Relaxed structures: Mg3Sc2Ru

In Mg3Sc2Ru, every Ru atom was replaced by Fe, Rh or Os. Each began in the structure of Mg3Sc2Ru, and the atoms and the lattice relaxed within its symmetry.

Mg3Sc2Ru (P4/mmm), relaxed in LDA (VASP):
{"group": "P4/mmm", "cell": {"a": 3.17, "c": 11.873}, "sites": [["Mg", "1a", 0, 0, 0], ["Mg", "2h", 0.5, 0.5, 0.1775], ["Ru", "1d", 0.5, 0.5, 0.5], ["Sc", "2g", 0, 0, 0.3729]]}

Mg3Sc2Ru (P4/mmm), relaxed in r2SCAN-L (VASP):
{"group": "P4/mmm", "cell": {"a": 3.247, "c": 11.736}, "sites": [["Mg", "1a", 0, 0, 0], ["Mg", "2h", 0.5, 0.5, 0.1728], ["Ru", "1d", 0.5, 0.5, 0.5], ["Sc", "2g", 0, 0, 0.3695]]}

Mg3Sc2Ru (P4/mmm), relaxed in LAK (VASP):
{"group": "P4/mmm", "cell": {"a": 3.289, "c": 11.753}, "sites": [["Mg", "1a", 0, 0, 0], ["Mg", "2h", 0.5, 0.5, 0.172], ["Ru", "1d", 0.5, 0.5, 0.5], ["Sc", "2g", 0, 0, 0.3688]]}

Mg3Sc2Ru (P4/mmm), relaxed in HSE06 (our DFT code):
{"group": "P4/mmm", "cell": {"a": 3.214, "c": 12.32}, "sites": [["Mg", "1a", 0, 0, 0], ["Mg", "2h", 0.5, 0.5, 0.1785], ["Ru", "1d", 0.5, 0.5, 0.5], ["Sc", "2g", 0, 0, 0.3763]]}

Mg3Sc2Ru (P4/mmm), relaxed in AM05 (SIESTA):
{"group": "P4/mmm", "cell": {"a": 3.205, "c": 12.017}, "sites": [["Mg", "1a", 0, 0, 0], ["Mg", "2h", 0.5, 0.5, 0.1777], ["Ru", "1d", 0.5, 0.5, 0.5], ["Sc", "2g", 0, 0, 0.3732]]}

Mg3Sc2Fe (P4/mmm), relaxed in PBEsol (our DFT code):
{"group": "P4/mmm", "cell": {"a": 3.119, "c": 12.258}, "sites": [["Fe", "1d", 0.5, 0.5, 0.5], ["Mg", "1a", 0, 0, 0], ["Mg", "2h", 0.5, 0.5, 0.1822], ["Sc", "2g", 0, 0, 0.3797]]}

Mg3Sc2Fe (P4/mmm), relaxed in LDA (VASP):
{"group": "P4/mmm", "cell": {"a": 3.078, "c": 12.12}, "sites": [["Fe", "1d", 0.5, 0.5, 0.5], ["Mg", "1a", 0, 0, 0], ["Mg", "2h", 0.5, 0.5, 0.1823], ["Sc", "2g", 0, 0, 0.3796]]}

Mg3Sc2Fe (P4/mmm), relaxed in r2SCAN-L (VASP):
{"group": "P4/mmm", "cell": {"a": 3.154, "c": 11.984}, "sites": [["Fe", "1d", 0.5, 0.5, 0.5], ["Mg", "1a", 0, 0, 0], ["Mg", "2h", 0.5, 0.5, 0.1786], ["Sc", "2g", 0, 0, 0.3759]]}

Mg3Sc2Fe (P4/mmm), relaxed in LAK (VASP):
{"group": "P4/mmm", "cell": {"a": 3.222, "c": 11.92}, "sites": [["Fe", "1d", 0.5, 0.5, 0.5], ["Mg", "1a", 0, 0, 0], ["Mg", "2h", 0.5, 0.5, 0.1752], ["Sc", "2g", 0, 0, 0.3736]]}

Mg3Sc2Fe (P4/mmm), relaxed in HSE06 (our DFT code):
{"group": "P4/mmm", "cell": {"a": 3.161, "c": 12.247}, "sites": [["Fe", "1d", 0.5, 0.5, 0.5], ["Mg", "1a", 0, 0, 0], ["Mg", "2h", 0.5, 0.5, 0.181], ["Sc", "2g", 0, 0, 0.3799]]}

Mg3Sc2Fe (P4/mmm), relaxed in AM05 (SIESTA):
{"group": "P4/mmm", "cell": {"a": 3.112, "c": 12.294}, "sites": [["Fe", "1d", 0.5, 0.5, 0.5], ["Mg", "1a", 0, 0, 0], ["Mg", "2h", 0.5, 0.5, 0.1825], ["Sc", "2g", 0, 0, 0.3798]]}

Mg3Sc2Rh (P4/mmm), relaxed in PBEsol (our DFT code):
{"group": "P4/mmm", "cell": {"a": 3.193, "c": 12.087}, "sites": [["Mg", "1a", 0, 0, 0], ["Mg", "2h", 0.5, 0.5, 0.1773], ["Rh", "1d", 0.5, 0.5, 0.5], ["Sc", "2g", 0, 0, 0.3696]]}

Mg3Sc2Rh (P4/mmm), relaxed in LDA (VASP):
{"group": "P4/mmm", "cell": {"a": 3.154, "c": 11.951}, "sites": [["Mg", "1a", 0, 0, 0], ["Mg", "2h", 0.5, 0.5, 0.1768], ["Rh", "1d", 0.5, 0.5, 0.5], ["Sc", "2g", 0, 0, 0.3688]]}

Mg3Sc2Rh (P4/mmm), relaxed in r2SCAN-L (VASP):
{"group": "P4/mmm", "cell": {"a": 3.223, "c": 11.9}, "sites": [["Mg", "1a", 0, 0, 0], ["Mg", "2h", 0.5, 0.5, 0.1725], ["Rh", "1d", 0.5, 0.5, 0.5], ["Sc", "2g", 0, 0, 0.3653]]}

Mg3Sc2Rh (P4/mmm), relaxed in LAK (VASP):
{"group": "P4/mmm", "cell": {"a": 3.246, "c": 12.074}, "sites": [["Mg", "1a", 0, 0, 0], ["Mg", "2h", 0.5, 0.5, 0.1714], ["Rh", "1d", 0.5, 0.5, 0.5], ["Sc", "2g", 0, 0, 0.3648]]}

Mg3Sc2Rh (P4/mmm), relaxed in HSE06 (our DFT code):
{"group": "P4/mmm", "cell": {"a": 3.21, "c": 12.245}, "sites": [["Mg", "1a", 0, 0, 0], ["Mg", "2h", 0.5, 0.5, 0.1768], ["Rh", "1d", 0.5, 0.5, 0.5], ["Sc", "2g", 0, 0, 0.3699]]}

Mg3Sc2Rh (P4/mmm), relaxed in AM05 (SIESTA):
{"group": "P4/mmm", "cell": {"a": 3.194, "c": 12.055}, "sites": [["Mg", "1a", 0, 0, 0], ["Mg", "2h", 0.5, 0.5, 0.1767], ["Rh", "1d", 0.5, 0.5, 0.5], ["Sc", "2g", 0, 0, 0.3689]]}

Mg3Sc2Os (P4/mmm), relaxed in PBEsol (our DFT code):
{"group": "P4/mmm", "cell": {"a": 3.202, "c": 12.091}, "sites": [["Mg", "1a", 0, 0, 0], ["Mg", "2h", 0.5, 0.5, 0.1772], ["Os", "1d", 0.5, 0.5, 0.5], ["Sc", "2g", 0, 0, 0.3735]]}

Mg3Sc2Os (P4/mmm), relaxed in LDA (VASP):
{"group": "P4/mmm", "cell": {"a": 3.179, "c": 11.873}, "sites": [["Mg", "1a", 0, 0, 0], ["Mg", "2h", 0.5, 0.5, 0.1764], ["Os", "1d", 0.5, 0.5, 0.5], ["Sc", "2g", 0, 0, 0.372]]}

Mg3Sc2Os (P4/mmm), relaxed in r2SCAN-L (VASP):
{"group": "P4/mmm", "cell": {"a": 3.248, "c": 11.761}, "sites": [["Mg", "1a", 0, 0, 0], ["Mg", "2h", 0.5, 0.5, 0.1723], ["Os", "1d", 0.5, 0.5, 0.5], ["Sc", "2g", 0, 0, 0.3695]]}

Mg3Sc2Os (P4/mmm), relaxed in LAK (VASP):
{"group": "P4/mmm", "cell": {"a": 3.285, "c": 11.797}, "sites": [["Mg", "1a", 0, 0, 0], ["Mg", "2h", 0.5, 0.5, 0.1714], ["Os", "1d", 0.5, 0.5, 0.5], ["Sc", "2g", 0, 0, 0.3693]]}

Mg3Sc2Os (P4/mmm), relaxed in HSE06 (our DFT code):
{"group": "P4/mmm", "cell": {"a": 3.217, "c": 12.343}, "sites": [["Mg", "1a", 0, 0, 0], ["Mg", "2h", 0.5, 0.5, 0.1776], ["Os", "1d", 0.5, 0.5, 0.5], ["Sc", "2g", 0, 0, 0.3758]]}

Mg3Sc2Os (P4/mmm), relaxed in AM05 (SIESTA):
{"group": "P4/mmm", "cell": {"a": 3.203, "c": 12.063}, "sites": [["Mg", "1a", 0, 0, 0], ["Mg", "2h", 0.5, 0.5, 0.1771], ["Os", "1d", 0.5, 0.5, 0.5], ["Sc", "2g", 0, 0, 0.3729]]}
